Relaxed structures: amorphous P15S60Se25

A learned potential made each cell by melting and quenching, and DFT then relaxed it at 0 K.

A cell of the glass, with its volume free (P14S58Se24), relaxed in r2SCAN+rVV10:
96
Lattice="14.07 0 0 0 14.07 0 0 0 14.07" pbc="T T T"
S 1.868 6.5 0.03
P 9.63 2.688 0.222
S 6.837 9.438 0.393
S 9.775 11.24 0.613
P 5.817 7.603 0.668
Se 11.937 6.24 0.871
P 5.319 10.842 0.866
S 7.701 2.752 1.059
S 7.06 6.219 1.144
S 12.736 8.301 1.306
S 1.553 11.65 1.333
Se 6.587 12.608 1.702
S 4.103 8.174 1.84
S 10.975 2.764 1.886
S 13.172 13.776 2.3
S 9.329 8.189 2.432
S 10.156 11.582 2.541
Se 13.858 11.61 2.619
Se 13.538 5.461 2.687
S 4.691 9.929 2.707
S 8.017 1.661 2.759
P 13.528 7.656 3.114
P 9.541 2.997 3.458
P 9.727 9.67 3.53
S 1.004 8.687 3.626
S 4.289 0.245 3.703
S 5.601 12.726 3.696
S 9.109 4.807 3.863
S 12.85 0.326 4.184
Se 2.092 3.719 4.325
S 10.791 0.112 4.589
S 11.943 7.519 4.554
S 8.164 10.591 4.681
S 6.934 7.318 4.809
S 11.332 9.415 4.962
Se 5.422 3.598 5.145
S 10.252 1.987 5.154
S 1.614 5.56 5.448
P 5.049 1.314 5.454
S 1.771 1.864 5.506
P 7.154 9.004 5.667
S 3.394 6.452 5.929
S 5.351 10.051 5.986
S 6.477 0.411 6.362
S 7.224 3.791 6.407
S 12.543 4.343 6.551
S 3.347 1.455 6.731
Se 13.745 11.882 6.83
S 1.874 9.642 6.96
S 13.914 9.685 6.97
S 8.055 8.673 7.541
Se 12.654 1.114 7.59
Se 3.907 12.241 7.894
S 7.131 11.934 8.049
Se 3.321 6.839 8.109
P 5.469 10.591 8.065
P 12.761 3.312 8.156
S 10.295 11.327 8.214
S 6.73 3.297 8.337
P 8.564 10.536 8.522
P 2.281 10.871 8.714
S 0.575 12.117 8.841
S 0.543 3.856 9.051
Se 12.7 6.697 9.212
Se 3.953 4.958 9.341
S 6.168 4.952 9.384
Se 11.318 8.617 9.469
S 12.384 0.198 9.568
Se 11.187 3.471 9.807
S 8.934 0.756 9.899
S 0.328 7.769 10.094
P 10.723 1.27 10.311
S 2.692 10.058 10.409
Se 8.043 9.699 10.655
S 0.511 2.891 10.862
S 6.348 10.9 11.25
S 2.241 13.694 11.358
P 11.565 8.746 11.749
S 11.451 10.902 11.904
Se 6.449 0.479 12.144
Se 13.686 7.974 12.163
Se 3.038 1.444 12.297
Se 11.572 0.814 12.426
Se 13.823 4.201 12.477
Se 7.387 12.469 12.524
Se 0.424 13.088 12.466
S 3.027 7.508 12.696
S 9.875 4.07 12.988
S 4.915 6.802 12.974
Se 10.265 7.718 13.083
S 0.873 11.204 13.51
S 9.761 0.679 13.603
S 1.65 4.546 13.637
S 4.029 11.165 13.563
Se 4.722 0.752 13.741
S 11.774 11.181 13.866

A cell of the glass, with its volume free (P16S62Se26), relaxed in r2SCAN+rVV10:
104
Lattice="14.1174 0 0 0 14.1174 0 0 0 14.1174" pbc="T T T"
S 13.247 2.033 0.026
P 13.698 3.927 0.023
Se 14.078 7.686 0.137
S 3.418 7.515 0.22
S 12.718 9.405 0.23
S 1.868 10.571 0.275
S 1.81 13.908 0.422
P 3.225 12.199 0.581
S 8.112 2.868 0.73
S 8.485 10.744 0.73
S 6.816 12.097 1.216
Se 5.172 8.397 1.278
S 11.271 8.829 1.617
Se 9.906 5.38 1.667
S 4.999 0.89 1.872
Se 13.286 4.867 2.097
S 6.987 3.396 2.235
Se 10.871 14.087 2.223
P 1.652 10.408 2.362
S 11.394 3.902 2.527
S 3.208 11.791 2.719
Se 12.904 1.064 2.91
S 5.089 6.869 2.936
S 11.219 10.444 2.863
S 1.651 8.605 3.011
S 0.106 11.624 3.225
Se 8.374 5.114 3.351
S 9.558 1.052 3.516
S 7.839 8.742 3.541
P 4.451 0.975 3.716
S 1.781 2.805 3.67
Se 2.178 0.665 4.015
P 6.849 7.14 3.963
S 12.875 10.348 4.072
S 5.452 13.553 4.728
S 4.889 2.754 4.789
S 12.576 0.112 4.906
Se 10.97 6.904 5.112
P 2.957 3.601 5.21
S 2.922 5.503 5.25
S 13.127 6.465 5.495
S 4.304 9.745 5.51
Se 10.694 1.002 5.554
S 6.574 6.293 5.699
Se 13.281 4.336 5.844
S 9.102 11.498 6.259
S 8.121 3.012 6.489
S 2.636 12.622 6.515
S 1.05 9.908 6.699
S 9.879 4.038 6.811
P 2.864 10.559 6.806
Se 4.593 13.613 6.758
Se 2.122 2.428 7.014
S 10.009 7.384 7.017
P 5.025 8.729 7.299
Se 10.812 12.286 7.364
S 7.029 9.156 7.607
Se 7.343 11.367 7.599
Se 7.915 1.368 7.935
S 5.09 4.05 7.986
P 9.1 5.631 7.976
S 13.322 4.383 8.13
Se 11.773 10.345 8.392
S 13.454 2.423 8.526
S 3.998 10.206 8.536
P 3.629 2.979 8.596
S 11.586 1.537 8.763
S 0.143 12.966 9.036
S 3.951 1.085 9.534
Se 0.276 8.381 9.598
S 7.291 2.439 9.822
S 10.292 5.395 9.826
P 11.062 7.336 9.848
Se 9.205 8.755 10.05
S 2.58 3.765 10.271
S 6.811 6.028 10.439
S 11.912 10.942 10.501
P 13.866 11.753 10.461
S 1.179 10.124 10.63
Se 11.618 0.858 10.847
S 0.539 6.625 10.959
Se 4.031 8.002 11.066
P 7.564 7.62 11.208
P 3.156 1.988 11.286
Se 8.249 1.281 11.4
S 1.188 1.258 11.544
Se 8.285 11.422 11.527
Se 5.922 9.263 11.594
S 3.012 12.506 11.721
S 10.211 2.214 11.854
S 11.547 7.807 11.92
S 6.383 12.681 12.147
P 13.148 6.629 12.437
S 13.794 12.609 12.436
P 1.577 13.556 12.509
S 3.995 6.494 12.697
S 4.298 2.077 12.801
S 12.216 4.817 12.817
Se 7.409 4.068 13.018
S 8.544 7.413 13.076
S 9.448 11.716 13.388
S 1.295 4.758 13.605
S 6.991 13.503 13.882
Se 7.05 6.136 14.055

A cell of the glass, with its volume free (P16S62Se26), relaxed in r2SCAN+rVV10:
104
Lattice="14.2005 0 0 0 14.2005 0 0 0 14.2005" pbc="T T T"
S 10.971 2.465 0.031
Se 1.801 8.107 0.069
S 14.109 3.953 0.243
Se 9.007 8.222 0.334
S 1.074 10.156 0.346
Se 9.562 11.93 0.416
S 3.196 3.312 0.542
P 4.815 1.891 0.614
S 13.536 0.694 0.931
S 5.215 5.922 0.879
S 8.467 5.135 1.093
S 7.692 0.173 1.433
P 6.682 4.347 1.351
S 0.982 7.007 1.833
Se 12.986 7.034 1.928
Se 7.826 9.147 2.027
P 0.806 1.8 2.236
S 13.96 3.656 2.277
S 11.072 9.766 2.686
S 1.531 12.834 2.763
S 6.329 13.634 2.788
S 6.161 3.59 3.063
S 12.78 8.903 3.223
S 10.202 2.837 3.366
S 10.038 6.689 3.541
P 9.516 8.534 3.689
S 10.803 13.691 3.669
S 7.253 12.152 3.825
Se 3.312 9.896 4.098
S 0.173 1.377 4.188
Se 5.701 6.953 4.251
P 1.552 13.93 4.358
P 10.213 1.329 4.534
S 3.428 0.473 4.68
Se 2.519 5.169 4.682
Se 5.434 9.215 4.846
Se 0.946 6.854 5.046
S 8.245 0.904 5.233
S 10.322 12.486 5.244
S 8.709 9.353 5.253
P 8.275 13.012 5.521
Se 4.456 5.784 5.834
S 12.161 6.782 5.971
Se 1.959 9.866 6.023
S 0.667 13.234 6.135
S 11.497 1.438 6.196
Se 3.066 2.043 6.366
Se 5.33 2.276 6.849
S 14.057 4.182 7.045
P 13.997 6.34 6.96
Se 2.259 11.978 7.006
Se 10.467 3.104 7.244
S 7.615 12.392 7.215
S 10.787 6.93 7.47
S 10.422 8.924 7.855
S 2.902 4.313 8.335
S 0.184 7.249 8.605
S 10.598 12.796 8.647
S 5.704 1.283 8.775
S 4.843 9.472 8.886
Se 13.231 10.547 8.889
S 13.816 3.857 9.003
P 3.763 7.655 9.146
P 6.281 5.579 9.15
S 13.797 13.964 9.204
Se 10.618 2.422 9.439
S 11.453 9.383 9.546
P 12.509 12.585 9.547
S 8.172 6.64 9.581
P 1.679 3.805 9.771
S 8.779 1.244 9.911
S 4.392 12.617 9.968
S 1.991 1.712 10.103
S 5.372 2.635 10.282
P 9.413 13.481 10.255
S 6.949 3.95 10.378
P 4.231 10.765 10.443
S 4.941 6.454 10.497
S 2.24 10.164 10.686
S 7.912 12.37 10.698
S 2.521 8.16 10.897
Se 7.818 8.343 10.883
S 11.794 6.316 11.338
S 1.594 4.717 11.513
S 12 12.255 11.599
S 10.855 13.931 11.739
S 13.391 1.85 11.914
P 1.429 1.593 12.123
S 13.318 9.15 12.166
S 1.608 13.663 12.195
S 13.444 7.053 12.262
Se 5.439 10.612 12.402
S 10.245 3.419 12.578
Se 10.306 5.615 12.873
Se 7.134 7.211 12.884
Se 4.733 0.446 12.981
Se 9.736 10.219 13.158
Se 3.86 5.02 13.531
Se 5.236 8.581 13.523
S 2.934 13.569 13.762
P 13.023 2.238 13.879
S 6.415 2.957 13.95
S 13.256 9.953 14.018
S 7.713 13.184 14.003

A cell of the glass, with its volume free (P14S58Se24), relaxed in r2SCAN+rVV10:
96
Lattice="13.8839 0 0 0 13.8839 0 0 0 13.8839" pbc="T T T"
S 1.555 4.286 0.037
S 8.69 13.242 0.071
S 6.911 2.109 0.163
S 8.142 5.911 0.233
S 3.668 12.772 0.156
Se 3.126 8.829 0.837
P 1.701 13.084 0.828
S 11.535 1.224 0.9
S 6.307 5.709 1.016
S 11.431 11.779 1.064
Se 9.347 4.181 1.245
S 9.997 10.356 1.197
Se 12.711 5.571 1.35
P 10.411 13.62 1.324
S 2.656 4.465 1.714
Se 1.297 1.168 1.796
S 7.769 2.869 1.896
Se 4.908 12.102 1.901
S 6.685 8.863 2.038
P 3.292 10.581 2.304
S 1.528 11.671 2.467
S 11.743 6.979 2.685
P 6.309 6.861 2.771
Se 13.211 8.68 2.826
S 2.94 1.215 3.314
Se 9.919 9.7 3.345
Se 9.35 13.577 3.335
Se 1.334 5.196 3.367
S 4.69 6.528 3.739
P 7.67 9.678 3.723
S 8.139 6.549 3.827
S 12.657 12.434 4.04
S 3.545 9.631 4.105
Se 0.079 3.431 4.321
S 6.821 11.269 4.412
P 11.107 13.298 4.758
S 2.036 0.767 5.054
S 7.699 8.077 5.126
S 13.319 8.851 5.054
S 7.978 2.595 5.182
S 3.641 11.253 5.443
Se 11.418 1.454 5.751
S 1.434 2.6 5.84
S 6.195 2.012 5.904
S 10.349 4.808 5.888
S 13.764 7.05 5.862
Se 2.054 6.694 6.235
S 10.186 12.075 6.304
P 8.716 4.033 6.571
S 7.118 5.355 6.856
Se 2.206 10.868 7.036
S 6.781 0.378 7.162
S 5.053 13.275 7.41
S 13.465 13.013 7.453
P 11.981 0.302 7.673
S 10.052 13.315 7.916
S 2.217 7.513 8.283
Se 3.491 9.288 8.272
S 8.771 2.91 8.365
S 2.231 0.298 8.501
S 3.609 3.793 8.52
P 8.868 7.998 8.743
S 8.58 10.099 8.836
P 6.839 5.311 9.02
S 12.404 5.184 9.13
P 4.216 0.383 9.151
S 12.064 1.732 9.262
S 6.94 7.397 9.423
Se 12.167 7.379 9.399
P 1.384 2.08 9.467
Se 8.981 4.705 9.648
Se 12.043 10.674 9.66
S 0.328 11.162 10.019
P 7.02 10.438 10.285
S 13.58 0.994 10.408
P 4.113 3.515 10.396
S 7.563 12.466 10.44
S 4.08 12.615 10.504
Se 10.17 7.64 10.621
S 13.28 4.537 10.847
S 5.859 2.88 11.001
S 2.537 2.256 11.235
S 2.375 6.24 11.181
Se 0.912 9.503 11.277
S 4.179 5.341 11.512
Se 5.849 13.079 11.714
S 11.67 10.997 11.805
S 7.592 9.688 12.243
Se 11.642 4.089 12.288
S 6.058 8.34 12.453
Se 4.139 9.392 12.658
Se 12.811 9.387 12.734
S 8.42 1.171 13.055
Se 1.412 6.392 13.174
S 0.563 12.884 13.188
S 11.399 5.975 13.369

A cell of the glass, with its volume free (P16S62Se26), relaxed in r2SCAN+rVV10:
104
Lattice="14.2971 0 0 0 14.2971 0 0 0 14.2971" pbc="T T T"
S 5.319 4.557 0.089
S 12.248 9.913 0.311
S 1.137 9.622 0.445
Se 14.168 1.668 0.493
S 4.805 8.17 0.744
S 13.975 10.99 0.827
S 7.256 10.465 0.937
S 12.547 6.579 0.994
S 1.998 13.139 0.986
S 1.855 2.128 1.317
P 6.363 8.943 1.735
S 1.769 5.685 1.754
S 9.971 11.917 1.922
Se 4.894 13.428 1.893
Se 11.955 4.697 2.021
Se 10.968 9.9 2.066
S 11.488 13.276 2.112
Se 5.274 4.147 2.158
S 6.904 2.196 2.277
S 7.729 7.368 2.302
Se 1.377 3.765 2.724
Se 3.678 6.427 2.825
P 2.827 13.106 2.781
S 2.838 10.996 3.302
S 10.612 5.485 3.568
S 6.304 13.436 3.629
S 5.788 9.22 3.775
P 6.435 1.186 3.945
P 6.533 7.237 4.065
P 11.982 13.336 4.178
S 2.389 14.21 4.322
S 13.083 11.569 4.44
S 12.788 0.72 4.646
Se 14.079 6.123 4.623
S 3.236 5.44 4.838
P 11.847 6.448 5.027
Se 4.64 1.979 5.051
S 9.404 11.281 5.139
S 11.459 8.319 5.169
S 3.026 10.953 5.309
S 10.218 13.163 5.319
S 7.963 1.257 5.384
S 5.88 3.838 5.463
S 8.042 7.468 5.591
P 2.742 7.214 5.834
Se 1.093 10.229 6.136
P 7.743 3.214 6.237
P 14.187 12.202 6.17
S 0.635 3.232 6.506
P 0.313 5.111 6.621
S 11.489 5.111 6.658
S 4.485 8.168 6.651
S 9.633 10.291 6.925
S 7.205 6.249 6.992
S 6.466 11.128 7.134
S 1.828 6.288 7.547
S 5.433 12.808 7.672
S 12.984 5.803 7.854
S 12.926 11.894 7.857
S 5.736 7.284 8.026
S 7.058 2.837 8.246
Se 12.693 9.707 8.213
P 8.32 11.359 8.191
S 10.286 1.698 8.263
Se 2.098 12.987 8.482
S 2.244 0.908 8.646
S 8.812 13.168 8.555
P 4.007 11.925 8.983
Se 0.399 9.152 9.247
P 8.876 2.566 9.254
S 8.369 9.949 9.807
S 9.828 4.331 9.874
S 3.266 8.337 9.889
S 13.651 0.087 10.244
S 0.549 3.146 10.213
S 3.658 5 10.15
P 6.284 10.113 10.308
P 1.158 1.12 10.458
Se 8.331 5.832 10.486
S 7.897 1.492 10.885
P 3.792 6.895 11.068
Se 4.363 12.756 11.092
S 4.823 3.694 11.274
Se 12.336 11.546 11.317
S 6.452 11.994 11.289
S 13.271 3.24 11.52
Se 14.23 8.838 11.638
S 14.066 12.824 11.622
S 5.726 6.942 11.818
Se 0.678 6.435 11.981
S 9.742 13.517 12.025
S 2.082 0.66 12.088
S 10.808 0.997 12.183
Se 6.081 9.076 12.341
Se 7.798 2.7 12.642
S 8.474 5.907 12.708
Se 1.734 9.998 12.665
S 2.619 6.699 12.843
S 10.878 12.11 12.931
Se 3.878 3.162 13.168
Se 11.793 6.587 13.234
Se 9.678 7.654 13.204
Se 13.903 3.688 13.577
Se 9.932 2.102 13.794
